Relaxed crystal structures

Zr5Ni4Al (P4/m), relaxed in r2SCAN:
{"group": "P4/m", "cell": {"a": 7.159, "c": 3.317}, "sites": [["Zr", "1a", 0, 0, 0], ["Zr", "4k", 0.1879, 0.3522, 0.5], ["Ni", "4j", 0.1225, 0.6319, 0], ["Al", "1c", 0.5, 0.5, 0]]}

ZrNiBe2 (R-3m), relaxed in r2SCAN:
{"group": "R-3m", "cell": {"a": 4.772, "c": 22.144}, "sites": [["Zr", "3a", 0, 0, 0], ["Zr", "6c", 0, 0, 0.1441], ["Ni", "3b", 0, 0, 0.5], ["Ni", "6c", 0, 0, 0.3306], ["Be", "18h", 0.4923, 0.5077, 0.0801]]}

ZrNiBe2 (Cmcm), relaxed in r2SCAN:
{"group": "Cmcm", "cell": {"a": 3.886, "b": 8.659, "c": 5.875}, "sites": [["Zr", "4c", 0, 0.0842, 0.25], ["Ni", "4c", 0, 0.7951, 0.25], ["Be", "8f", 0, 0.3686, 0.0645]]}

ZrNiBe2 (P21/m), no spin, relaxed in r2SCAN:
{"group": "P2_1/m", "cell": {"a": 3.871, "b": 5.877, "c": 4.657, "beta": 110.9}, "sites": [["Zr", "2e", 0.083, 0.25, 0.1657], ["Ni", "2e", 0.8056, 0.25, 0.5905], ["Be", "4f", 0.3788, 0.0635, 0.7312]]}

ZrNiBe (Pnma), relaxed in r2SCAN:
{"group": "Pnma", "cell": {"a": 6.361, "b": 3.9, "c": 6.547}, "sites": [["Zr", "4c", 0.0135, 0.25, 0.687], ["Be", "4c", 0.1982, 0.25, 0.1059], ["Ni", "4c", 0.8497, 0.25, 0.0646]]}

Zr4Ni3Be5 (Pm), no spin, relaxed in r2SCAN:
{"group": "Pm", "cell": {"a": 6.386, "b": 3.88, "c": 6.534, "beta": 90.85}, "sites": [["Zr", "1a", 0.0135, 0, 0.687], ["Zr", "1b", 0.4854, 0.5, 0.1795], ["Zr", "1b", 0.999, 0.5, 0.3035], ["Zr", "1a", 0.5127, 0, 0.8052], ["Be", "1a", 0.1943, 0, 0.0954], ["Be", "1b", 0.3067, 0.5, 0.597], ["Be", "1b", 0.8008, 0.5, 0.8979], ["Be", "1a", 0.7043, 0, 0.3879], ["Be", "1a", 0.8402, 0, 0.0624], ["Ni", "1b", 0.6556, 0.5, 0.5571], ["Ni", "1b", 0.1581, 0.5, 0.9215], ["Ni", "1a", 0.3542, 0, 0.4254]]}

Zr3Ni2Be4 (C2/m), relaxed in r2SCAN:
{"group": "C2/m", "cell": {"a": 9.422, "b": 3.769, "c": 7.297, "beta": 107.91}, "sites": [["Zr", "2a", 0, 0, 0], ["Zr", "4i", 0.3727, 0, 0.2997], ["Ni", "4i", 0.683, 0, 0.3583], ["Be", "4i", 0.9074, 0, 0.584], ["Be", "4i", 0.7218, 0, 0.0698]]}

Zr2NiSi2 (C2/m), relaxed in r2SCAN:
{"group": "C2/m", "cell": {"a": 9.817, "b": 3.886, "c": 9.499, "beta": 117.97}, "sites": [["Zr", "4i", -0.0015, 0, 0.3248], ["Zr", "4i", 0.1896, 0, 0.1033], ["Ni", "4i", 0.2803, 0, 0.6439], ["Si", "4i", 0.3546, 0, 0.4352], ["Si", "4i", 0.483, 0, 0.1186]]}
